Relaxed structures from a DFT study of the aqueous cleavage of the Si-N bond of SiH3-NHSiH3 (a cluster model of hydrogen-rich nitride or polysilazane) by HF2⁻; 3 further explicit waters

They can include metastable forms and fragments. Learned potentials proposed many of the starting structures.

The reactants' complex (2 F, 14 H, 1 N, 3 O and 2 Si atoms, charge -1, singlet), relaxed in B3LYP-D4 in a continuum of water:
22
pbc="F F F"
Si -0.517 2.025 0.934
N 0.756 0.983 0.379
Si 2.424 1.019 0.862
F 0.269 -0.003 -2.32
F -2.001 -0.272 -2.271
O 1.171 -2.381 -1.303
O -0.171 -1.747 1.121
O -2.68 -1.627 -0.063
H -0.264 2.331 2.363
H -0.593 3.308 0.184
H -1.824 1.338 0.789
H 0.619 0.652 -0.591
H 3.235 2.007 0.099
H 2.474 1.383 2.299
H 3.03 -0.319 0.658
H -0.896 -0.134 -2.304
H 0.904 -1.548 -1.749
H 0.751 -2.296 -0.42
H 0.144 -0.826 1.004
H -1.087 -1.729 0.756
H -3.27 -1.056 0.452
H -2.473 -1.109 -0.877

The products' complex (2 F, 14 H, 1 N, 3 O and 2 Si atoms, charge -1, singlet), relaxed in B3LYP-D4 in a continuum of water:
22
pbc="F F F"
Si -1.825 -0.918 -1.279
N -2.225 -0.594 0.386
Si 0.5 2.791 -0.048
F 1.498 1.352 0.539
F -0.447 4.153 -0.604
O 1.43 -2.726 0.508
O 0.208 -0.681 1.831
O 2.407 -0.638 -1.138
H -0.819 0.08 -1.705
H -2.98 -0.847 -2.215
H -1.258 -2.286 -1.346
H -2.554 0.353 0.587
H 0.907 2.44 -1.433
H 1.374 3.664 0.778
H -0.691 2.151 0.567
H -2.868 -1.254 0.829
H 0.985 -2.036 1.066
H 2.116 -3.106 1.077
H -0.673 -0.661 1.371
H 0.689 0.082 1.442
H 2.125 -1.429 -0.629
H 2.102 0.111 -0.586

An intermediate (2 F, 14 H, 1 N, 3 O and 2 Si atoms, charge -1, singlet), relaxed in B3LYP-D4 in a continuum of water:
22
pbc="F F F"
Si -0.847 0.255 -2.065
N -0.92 -0.226 -0.359
Si -0.496 -2.291 0.021
F -0.153 -3.942 0.344
F 0.916 1.276 1.134
O 2.716 0.529 -0.61
O 0.509 -0.067 3.339
O -0.318 3.486 0.473
H 0.3 -0.443 -2.686
H -0.675 1.722 -2.195
H -2.114 -0.168 -2.701
H -0.253 0.321 0.224
H -1.471 -2.573 -1.059
H -0.989 -1.997 1.387
H 0.894 -1.94 -0.351
H -0.064 -0.802 3.074
H 2.046 0.811 0.068
H -0.52 3.383 -0.469
H 2.47 -0.384 -0.821
H 0.664 0.442 2.499
H -1.849 -0.039 0.033
H 0.156 2.648 0.719

An intermediate (2 F, 14 H, 1 N, 3 O and 2 Si atoms, charge -1, singlet), relaxed in B3LYP-D4 in a continuum of water:
22
pbc="F F F"
Si 1.038 1.472 2.112
N 0.653 0.42 0.789
Si 1.915 -0.281 -0.231
F 0.572 -1.554 -0.833
F -3.32 -1.391 -0.72
O -1.284 -2.695 0.806
O -0.927 1.977 -1.048
O -1.522 -0.49 -2.022
H 2.066 0.924 3.039
H 1.532 2.785 1.627
H -0.209 1.695 2.89
H -0.184 -0.15 0.92
H 2.669 -1.493 0.2
H 2.968 0.741 0.258
H 1.999 0.092 -1.672
H -2.556 -0.979 -1.297
H -2.086 -2.319 0.397
H -0.557 -2.338 0.25
H -0.355 2.509 -1.623
H -0.311 1.544 -0.404
H -0.711 -0.934 -1.658
H -1.39 0.464 -1.779
